Relaxed structures: P6/mmm ScB2(0001) on Fd-3m HfMo2(111)

3 cells of ScB2(0001) on 1 of HfMo2(111), with [01-10] along [10-1]; the film is strained by −2.1% and −2.1% in the plane and +0.8% along its normal. The learned potential PET-MAD placed the film on the substrate, for up to three pairs of terminations. DFT then relaxed up to 6 Å on each side of the interface, with the rest of the substrate held and the rest of the film rigid, and the same atoms of each slab alone.

The interface (24 B, 6 Hf, 12 Mo and 12 Sc atoms), relaxed in r2SCAN+rVV10:
54
Lattice="5.3282 0 0 -2.6641 4.6144 0 0 0 38.4" pbc="T T F"
Mo 1.289 0.737 6.796
Mo 4.044 0.738 6.796
Mo 2.661 3.127 6.805
Hf 0 3.077 8.271
Mo 2.664 1.537 8.852
Hf 5.326 0 9.389
Mo -1.331 2.306 10.99
Mo 1.331 2.306 10.99
Mo -0.002 4.61 10.988
Hf 0 0 12.607
Mo 0.002 3.074 13.13
Hf 2.665 1.537 13.73
Mo 0.002 1.514 15.304
Mo -1.35 3.854 15.303
Mo 1.353 3.853 15.304
Hf 2.667 1.535 17.267
Hf 0.003 3.073 17.669
Mo 2.665 4.612 17.707
B 1.772 0.013 19.271
B 3.559 0.012 19.27
B 0.9 1.524 19.271
B 4.431 1.523 19.27
B 1.792 3.069 19.271
B 3.538 3.07 19.271
Sc -2.662 4.611 21.04
Sc 2.666 1.535 21.067
Sc -0.001 3.075 21.054
B -0.886 1.535 22.823
B 0.887 1.536 22.824
B -1.775 3.075 22.823
B 1.776 3.075 22.824
B -0.888 4.612 22.823
B 0.889 4.61 22.823
Sc 2.664 1.536 24.59
Sc 0 3.074 24.59
Sc 2.664 4.612 24.59
B 0.888 1.536 26.369
B 4.441 1.536 26.369
B 1.776 3.074 26.369
B 3.553 3.074 26.369
B -0.888 4.612 26.369
B 0.888 4.612 26.369
Sc -0.001 0.001 28.132
Sc 2.663 1.539 28.132
Sc -0.001 3.077 28.132
B 0.885 1.534 29.926
B 4.438 1.535 29.927
B 1.774 3.073 29.927
B 3.55 3.073 29.926
B -0.89 4.611 29.927
B 0.885 4.611 29.926
Sc 5.324 0.001 31.655
Sc 2.66 1.54 31.655
Sc -0.004 3.078 31.655

The strained slab of P6/mmm ScB2(0001) alone (24 B and 12 Sc atoms), relaxed in r2SCAN+rVV10:
36
Lattice="5.3282 0 0 -2.6641 4.6144 0 0 0 25.6" pbc="T T F"
B 1.779 0.018 6.68
B 0.875 1.53 6.68
B -0.886 1.557 6.68
B 1.778 3.094 6.68
B 3.539 3.068 6.68
B 0.876 4.606 6.68
Sc 5.323 0.005 8.301
Sc 2.659 1.543 8.301
Sc -0.005 3.081 8.301
B 1.773 0.007 10.13
B 3.546 0.003 10.13
B -0.892 1.546 10.13
B 0.881 1.54 10.13
B 1.772 3.083 10.13
B 3.545 3.079 10.13
Sc 5.323 0.005 11.893
Sc 2.659 1.543 11.893
Sc -0.005 3.081 11.893
B 1.771 0.005 13.672
B 3.547 0.005 13.672
B 0.883 1.543 13.672
B 4.435 1.543 13.672
B 1.771 3.081 13.672
B 3.547 3.081 13.672
Sc 5.322 0.008 15.436
Sc 2.658 1.546 15.436
Sc -0.006 3.084 15.436
B 1.768 0.004 17.23
B 3.544 0.004 17.229
B 0.88 1.542 17.229
B 4.433 1.542 17.23
B 1.768 3.08 17.23
B 3.544 3.08 17.229
Sc 5.319 0.009 18.959
Sc 2.654 1.547 18.959
Sc -0.01 3.085 18.959

The interface (24 B, 6 Hf, 12 Mo and 12 Sc atoms), relaxed in r2SCAN+rVV10:
54
Lattice="5.3282 0 0 -2.6641 4.6144 0 0 0 38.4" pbc="T T F"
Hf 2.669 1.548 6.59
Mo 0.009 0.002 7.005
Hf 0.009 3.083 7.522
Mo 1.337 0.77 9.122
Mo 4.001 0.77 9.126
Mo 2.668 3.074 9.124
Hf 0.003 3.079 10.751
Mo 2.664 1.537 11.274
Hf 0 0 11.817
Mo 2.632 0.02 13.438
Mo 1.284 2.355 13.415
Mo -1.35 2.352 13.457
Hf 5.264 0.07 15.17
Hf 2.542 1.615 15.831
Mo -0.099 3.177 15.79
Mo 1.139 4.052 17.947
Mo 1.11 0.995 18.021
Mo -1.484 2.572 18.014
B 2.905 1.013 19.516
B 4.685 1.008 19.509
B 2.023 2.546 19.518
B 0.252 2.56 19.536
B -0.631 4.094 19.528
B 2.907 4.087 19.525
Sc 1.137 1.018 21.304
Sc 3.797 2.554 21.305
Sc 1.131 4.095 21.301
B 2.908 1.022 23.073
B 4.684 1.022 23.073
B 0.243 2.56 23.075
B 2.019 2.561 23.075
B -0.645 4.098 23.074
B 2.907 4.098 23.074
Sc 1.131 1.023 24.843
Sc 3.795 2.561 24.843
Sc 1.131 4.099 24.843
B 2.907 1.023 26.622
B 4.683 1.023 26.622
B 0.243 2.561 26.622
B 2.019 2.561 26.622
B -0.645 4.099 26.622
B 2.907 4.099 26.622
Sc 1.13 1.026 28.385
Sc 3.794 2.564 28.385
Sc 1.13 4.102 28.385
B 2.905 1.022 30.18
B 4.68 1.021 30.179
B 0.241 2.56 30.18
B 2.016 2.559 30.179
B -0.648 4.098 30.179
B 2.905 4.098 30.18
Sc 1.127 1.026 31.909
Sc 3.791 2.564 31.909
Sc 1.127 4.103 31.909
